Relaxed surfaces of InSb4Al3 (P3m1)

Miller indices refer to the conventional cell with roughly a = 4.4 Å, c = 14.5 Å. A slab's termination, or an adsorbate's site, needn't be the most stable one. Unless it was free, the lattice is the bulk crystal's, which may come from another functional.

A (10-10) slab (9 Al, 3 In and 12 Sb atoms), relaxed in r2SCAN+rVV10 with the first 8 atoms held:
24
Lattice="4.4002 0 0 0 14.5377 0 0 0 23.2315" pbc="T T F"
In 0 0.007 10.981
Sb 0 2.823 10.981
Al 0 7.247 10.981
Sb 0 9.926 10.981
Al 2.2 3.686 12.251
Sb 2.2 6.367 12.251
Al 2.2 10.798 12.251
Sb 2.2 13.459 12.251
Sb 2.2 3.061 6.95
Sb 2.2 10.095 6.977
In 2.2 0.426 7.661
Al 2.2 7.677 7.831
Sb 0 13.432 8.342
Al 0 3.594 8.403
Sb 0 6.326 8.446
Al 0 10.703 8.4
Sb 2.2 2.717 14.782
Al 2.2 7.169 14.819
Sb 2.2 9.92 14.803
In 2.2 14.327 14.942
Al 0 4.092 15.379
Al 0 11.269 15.483
Sb 0 6.526 16.224
Sb 0 13.619 16.553

A (11-20) slab (15 Al, 5 In and 20 Sb atoms), relaxed in r2SCAN+rVV10:
40
Lattice="7.6213 0 0 0 14.5377 0 0 0 23.1403" pbc="T T F"
Sb 5.29 13.433 6.711
Sb 2.414 2.852 6.978
Sb 5.202 6.38 7.02
Sb 2.415 9.923 7.016
In 2.982 0.178 7.543
Al 4.678 11.066 7.702
Al 4.656 3.938 7.789
Al 2.957 7.483 7.796
In 6.254 14.41 9.193
Al 1.331 3.586 9.317
Al 6.279 7.183 9.33
Al 1.323 10.721 9.319
Sb 1.248 13.401 9.284
Sb 6.388 2.716 9.376
Sb 1.211 6.285 9.392
Sb 6.375 9.881 9.381
Sb 2.533 2.745 11.57
Al 5.093 3.587 11.57
Sb 5.077 6.294 11.57
Al 2.522 7.173 11.57
Sb 2.526 9.871 11.57
Al 5.076 10.745 11.57
Sb 5.095 13.423 11.57
In 2.489 14.448 11.57
Sb 1.211 6.285 13.749
Sb 6.388 2.716 13.764
Al 1.331 3.586 13.823
Al 6.279 7.183 13.81
Sb 6.375 9.881 13.76
Al 1.323 10.721 13.821
Sb 1.248 13.401 13.856
In 6.254 14.41 13.947
Al 2.957 7.483 15.344
Al 4.656 3.938 15.351
Al 4.678 11.066 15.438
In 2.982 0.178 15.597
Sb 5.202 6.38 16.12
Sb 2.415 9.923 16.124
Sb 2.414 2.852 16.162
Sb 5.29 13.433 16.43

A (11-21) slab (15 Al, 5 In and 20 Sb atoms), relaxed in r2SCAN+rVV10 with the first 14 atoms held:
40
Lattice="7.6213 0 0 3.8107 14.7032 0 0 0 25.0541" pbc="T T F"
Sb 6.351 9.485 10.83
Al 8.892 10.347 10.96
Sb 8.892 12.978 11.358
In 6.351 14.052 11.521
Sb 2.54 2.132 11.942
Al 5.081 2.986 12.071
Sb 5.081 5.637 12.472
Al 2.54 6.507 12.604
Sb 2.54 9.156 13.005
Al 5.081 10.018 13.135
Sb 5.081 12.649 13.533
In 10.162 13.723 13.696
Sb 6.351 1.803 14.117
Al 1.27 2.657 14.246
Sb 2.512 2.79 7.449
In 3.614 0.245 8.044
Sb 5.209 6.45 7.97
Al 4.67 3.925 8.401
Sb 9.977 9.942 8.529
Al 2.952 7.411 8.901
Sb 5.082 13.428 8.922
In 10.019 14.395 9.179
Al 4.667 10.861 9.337
Sb 6.428 2.489 9.795
Al 1.386 3.3 9.83
Sb 8.858 5.961 10.299
Al 6.288 6.824 10.382
Sb 8.791 5.316 14.576
Al 6.252 6.22 14.834
Sb 6.32 8.907 15.224
Al 8.911 9.734 15.363
Al 4.567 2.724 15.844
Sb 9.05 12.375 15.947
In 6.106 13.53 16.048
Al 2.912 6.181 16.364
Sb 2.299 1.633 16.512
Al 4.339 9.845 16.796
Sb 5.175 5.015 16.961
Sb 2.267 8.43 17.497
Sb 3.887 12.337 17.602
